Relaxed structures: Fm-3m CaTe(100) on I4/mmm Ca4P2O(001)

1 cell of CaTe(100) on 1 of Ca4P2O(001), with [01-1] along [010]; the film is strained by −0.3% and −0.3% in the plane and +0.3% along its normal. The learned potential PET-MAD placed the film on the substrate, for up to three pairs of terminations. DFT then relaxed up to 6 Å on each side of the interface, with the rest of the substrate held and the rest of the film rigid, and the same atoms of each slab alone.

The interface (18 Ca, 3 O, 6 P and 6 Te atoms), relaxed in r2SCAN+rVV10:
33
Lattice="4.4829 0 0 0 4.4829 0 0 0 51.84" pbc="T T F"
Ca 0.003 0.005 6.501
P 2.236 2.239 6.95
Ca 4.48 2.241 9.014
Ca 2.239 4.482 9.012
O 4.482 4.481 8.971
P 2.241 2.241 11.071
Ca 0 0 11.63
Ca 2.241 2.241 13.934
P 0 0 14.493
Ca 2.241 0 16.534
Ca 0 2.241 16.534
O 2.241 2.241 16.534
P 0 0 18.575
Ca 2.241 2.241 19.134
Ca 0 0 21.438
P 2.241 2.241 21.997
O 0 0 24.024
Ca 2.242 0 24.034
Ca 4.482 2.242 24.032
P 2.241 2.241 26.11
Ca 0.004 0 26.525
Ca 2.242 2.241 29.224
Te 0 4.482 29.508
Te 2.241 2.24 32.534
Ca 0 4.481 32.63
Ca 2.24 2.241 35.755
Te 4.481 4.482 35.755
Te 2.24 2.241 38.946
Ca 4.481 4.482 38.946
Te 0.002 0.001 42.102
Ca 2.246 2.243 42.154
Ca 0.003 4.482 45.197
Te 2.243 2.24 45.363

The strained slab of Fm-3m CaTe(100) alone (6 Ca and 6 Te atoms), relaxed in r2SCAN+rVV10:
12
Lattice="4.4829 0 0 0 4.4829 0 0 0 30.24" pbc="T T F"
Te 4.476 4.479 7.109
Ca 2.237 2.237 7.277
Ca 4.48 0 10.312
Te 2.238 2.242 10.367
Te 4.479 0 13.524
Ca 2.238 2.241 13.524
Ca 4.479 0 16.714
Te 2.238 2.241 16.714
Te 4.482 0.001 19.87
Ca 2.244 2.244 19.923
Ca 0.001 4.482 22.965
Te 2.241 2.241 23.131
